Relaxed surfaces of Hf3Sc3N5 (Cm)

Miller indices refer to the conventional cell with roughly a = 5.5 Å, b = 9.6 Å, c = 5.5 Å, beta = 109.6°. A slab's termination, or an adsorbate's site, needn't be the most stable one. Unless it was free, the lattice is the bulk crystal's, which may come from another functional.

A (131) slab (12 Hf, 20 N and 12 Sc atoms), relaxed in r2SCAN with the first 22 atoms held:
44
Lattice="7.1399 0 0 2.8699 8.5854 0 0 0 21.9101" pbc="T T F"
Hf 5.017 0.723 6.319
N 2.893 1.454 6.291
N 5.653 2.842 6.258
N 1.451 4.313 6.332
Sc 6.512 4.959 6.337
N 7.182 7.164 6.261
N 9.966 8.556 6.257
Sc 7.807 2.123 6.393
Hf 3.563 3.474 6.406
Hf 9.214 6.513 6.41
Sc 5.056 7.983 6.369
Hf 1.455 4.305 8.507
Sc 2.932 8.541 8.546
Hf 2.802 1.469 8.587
N 0.728 2.144 8.573
Sc 5.741 2.959 8.565
N 3.556 3.569 8.554
N 6.434 5.029 8.566
Sc 4.261 5.71 8.646
N 9.27 6.432 8.557
Hf 7.115 7.076 8.563
N 5.012 7.871 8.583
Hf 7.839 2.107 10.795
Sc 3.625 3.521 10.779
Hf 6.426 5.029 10.817
Sc 9.289 6.508 10.787
Hf 5.041 7.89 10.757
N 7.139 0.017 10.863
Sc 4.972 0.699 10.879
N 2.838 1.429 10.857
N 5.708 2.86 10.854
N 4.297 5.708 10.871
N 7.133 7.148 10.856
Hf 7.066 0.036 13.008
Sc 2.883 1.552 13.023
Hf 5.763 2.882 12.956
Hf 4.228 5.62 12.982
Sc 7.245 7.076 13.026
N 5.045 0.712 13.08
N 7.833 2.113 13.136
N 3.584 3.606 13.081
N 6.385 4.999 13.136
N 2.193 6.45 13.117
Sc 8.527 4.273 13.151

A (131) slab (12 Hf, 20 N and 12 Sc atoms), relaxed in r2SCAN with the first 22 atoms held:
44
Lattice="7.1399 0 0 2.8699 8.5854 0 0 0 21.9101" pbc="T T F"
N 5.042 0.71 6.323
N 7.837 2.114 6.27
N 3.585 3.608 6.324
Sc 8.533 4.277 6.27
N 6.389 5.001 6.271
N 2.191 6.451 6.289
Hf 7.07 0.035 6.4
Sc 2.883 1.55 6.397
Hf 4.229 5.626 6.428
Sc 7.245 7.081 6.392
Hf 5.764 2.883 6.451
Sc 4.971 0.701 8.507
N 7.144 0.019 8.587
N 2.84 1.422 8.596
Hf 7.825 2.066 8.59
N 5.722 2.862 8.57
Sc 3.642 3.531 8.607
Hf 6.382 5.045 8.565
N 4.308 5.72 8.58
Sc 9.321 6.535 8.588
N 7.137 7.145 8.599
Hf 5.035 7.881 8.646
Hf 2.79 1.454 10.805
Sc 5.764 2.945 10.81
Sc 4.284 5.717 10.766
Hf 7.12 7.094 10.823
Sc 2.927 8.566 10.834
N 0.727 2.136 10.86
N 3.567 3.559 10.906
Hf 8.565 4.295 10.867
N 6.433 5.028 10.87
N 9.275 6.435 10.902
N 5.006 7.873 10.858
Sc 7.804 2.123 13.023
Hf 3.56 3.471 13.006
Hf 9.215 6.512 13.005
Sc 5.056 7.983 13.045
Hf 5.025 0.723 13.109
N 2.897 1.45 13.109
N 5.653 2.835 13.145
N 1.45 4.312 13.067
Sc 6.513 4.955 13.072
N 7.187 7.169 13.139
N 9.964 8.556 13.156

A (131) slab with H added as an adsorbate (1 H, 12 Hf, 20 N and 12 Sc atoms), relaxed in r2SCAN with the first 22 atoms held:
45
Lattice="7.1399 0 0 2.8699 8.5854 0 0 0 21.9101" pbc="T T F"
N 5.042 0.71 6.323
N 7.837 2.114 6.27
N 3.585 3.608 6.324
Sc 8.533 4.277 6.27
N 6.389 5.001 6.271
N 2.191 6.451 6.289
Hf 7.07 0.035 6.4
Sc 2.883 1.55 6.397
Hf 4.229 5.626 6.428
Sc 7.245 7.081 6.392
Hf 5.764 2.883 6.451
Sc 4.971 0.701 8.507
N 7.144 0.019 8.587
N 2.84 1.422 8.596
Hf 7.825 2.066 8.59
N 5.722 2.862 8.57
Sc 3.642 3.531 8.607
Hf 6.382 5.045 8.565
N 4.308 5.72 8.58
Sc 9.321 6.535 8.588
N 7.137 7.145 8.599
Hf 5.035 7.881 8.646
Sc 4.284 5.717 10.746
Hf 2.788 1.451 10.804
Sc 5.763 2.941 10.809
Hf 7.121 7.095 10.825
Sc 2.926 8.561 10.834
N 0.727 2.137 10.861
N 3.561 3.565 10.9
Hf 8.559 4.297 10.867
N 6.427 5.026 10.873
N 9.279 6.428 10.894
N 5.002 7.87 10.859
Sc 7.796 2.121 13.024
Hf 3.549 3.449 13.004
H 4.197 5.675 12.95
Hf 9.19 6.52 13.002
Sc 5.064 8.004 13.042
Hf 5.022 0.717 13.098
N 2.893 1.452 13.122
N 5.65 2.847 13.15
N 1.457 4.31 13.067
Sc 6.526 4.949 13.062
N 7.167 7.166 13.156
N 9.971 8.552 13.159

A (131) slab with H added as an adsorbate (1 H, 12 Hf, 20 N and 12 Sc atoms), relaxed in r2SCAN with the first 22 atoms held:
45
Lattice="7.1399 0 0 2.8699 8.5854 0 0 0 21.9101" pbc="T T F"
Hf 5.017 0.723 6.319
N 2.893 1.454 6.291
N 5.653 2.842 6.258
N 1.451 4.313 6.332
Sc 6.512 4.959 6.337
N 7.182 7.164 6.261
N 9.966 8.556 6.257
Sc 7.807 2.123 6.393
Hf 3.563 3.474 6.406
Hf 9.214 6.513 6.41
Sc 5.056 7.983 6.369
Hf 1.455 4.305 8.507
Sc 2.932 8.541 8.546
Hf 2.802 1.469 8.587
N 0.728 2.144 8.573
Sc 5.741 2.959 8.565
N 3.556 3.569 8.554
N 6.434 5.029 8.566
Sc 4.261 5.71 8.646
N 9.27 6.432 8.557
Hf 7.115 7.076 8.563
N 5.012 7.871 8.583
Hf 5.037 7.888 10.734
Hf 7.84 2.11 10.794
Sc 3.627 3.525 10.779
Hf 6.426 5.029 10.814
Sc 9.291 6.507 10.787
N 0.006 0.015 10.864
Sc 4.974 0.697 10.884
N 2.845 1.43 10.861
N 5.709 2.86 10.859
N 4.302 5.714 10.872
N 7.135 7.149 10.86
H 4.917 7.82 12.89
Hf 7.056 0.039 13.009
Sc 2.891 1.575 13.022
Hf 5.769 2.881 12.962
Hf 4.223 5.606 12.987
Sc 7.266 7.066 13.023
N 5.035 0.712 13.087
N 7.841 2.111 13.141
N 3.583 3.608 13.096
N 6.386 5.007 13.138
N 2.191 6.443 13.113
Sc 8.53 4.276 13.157
